Relaxed point defects in AgNaAs2Te2Ba4 (Pmmn)

Each is one defect in a periodic cell, named by the atoms that it adds and removes. Nearby atoms may have rearranged, and its site needn't be the most stable one. Unless it was free, the lattice is the bulk crystal's, which may come from another functional.

One Te vacancy (Ag8As16Ba32Na8Te15, net moment 0.9 μB), relaxed in r2SCAN+rVV10:
79
Lattice="-9.6143 0 8.4084 9.6143 0 8.4084 0 16.9312 16.8168" pbc="T T T"
Ba 1.202 2.127 4.899
Te -1.179 0.07 6.246
Te 3.583 0.07 6.246
Te -6.027 0.088 6.341
Na -1.226 4.314 6.344
As -3.626 4.21 7.828
As 1.202 4.193 7.79
Ba -5.975 2.136 9.145
Ba -1.209 2.057 9.145
Ba 3.612 2.057 9.145
Ba -1.198 6.384 9.174
Ag -3.594 4.235 10.528
Ag 1.202 4.211 10.497
Ag 5.997 4.235 10.528
Te 1.202 8.554 10.512
As -1.196 4.219 11.848
As 3.6 4.219 11.848
As -6.011 4.223 11.859
As 8.414 4.223 11.859
Ba -1.193 10.527 11.982
Ba -3.601 2.047 13.242
Ba 1.202 2.046 13.23
Ba 6.005 2.047 13.242
Ba -3.593 6.423 13.209
Ba 1.202 6.42 13.196
Ba 5.996 6.423 13.209
Te -1.183 0.088 14.75
Na -1.19 4.278 14.737
Na 3.594 4.278 14.737
Te -6.001 8.35 14.721
Te -1.202 8.37 14.694
Te 3.605 8.37 14.694
Ag -1.219 12.709 14.704
Na -5.984 4.314 14.752
Ba 1.202 10.529 16.002
Ba -3.602 10.544 16.06
Ba 6.005 10.544 16.06
Ba 1.202 14.802 16.073
As -3.584 4.21 16.237
As 1.202 4.21 16.245
As -1.189 12.749 17.409
As 3.593 12.749 17.409
Ba -1.236 2.136 17.553
Ba -6.013 6.384 17.582
Ba -1.197 6.41 17.576
Ba 3.601 6.41 17.576
Ag 1.202 4.215 18.934
Te -3.614 8.56 18.919
Te 1.202 8.621 18.917
Te 6.018 8.56 18.919
Na 1.202 12.399 18.878
Na -3.605 12.689 18.876
Na 6.009 12.689 18.876
Ba -6.018 10.527 20.39
Ba -1.174 14.82 20.381
Ba 3.578 14.82 20.381
Ba -5.992 14.901 20.418
Ba -1.242 10.488 20.453
Ba 3.646 10.488 20.453
Ba 1.202 6.441 21.609
As -8.412 12.728 21.784
As -3.591 12.715 21.769
As 1.202 12.719 21.764
As 5.994 12.715 21.769
Te -1.21 8.35 23.129
Ag -5.992 12.709 23.112
Ag -1.194 12.698 23.123
Ag 3.598 12.698 23.123
Ba 1.202 10.54 24.48
Ba -3.593 14.861 24.471
Ba 1.202 14.851 24.47
Ba 5.996 14.861 24.471
As -1.201 12.694 25.815
As 3.605 12.694 25.815
Na 1.202 12.756 27.298
Te -3.657 16.84 27.341
Te 1.202 16.834 27.336
Te 6.061 16.84 27.341
Ba -1.219 14.901 28.826
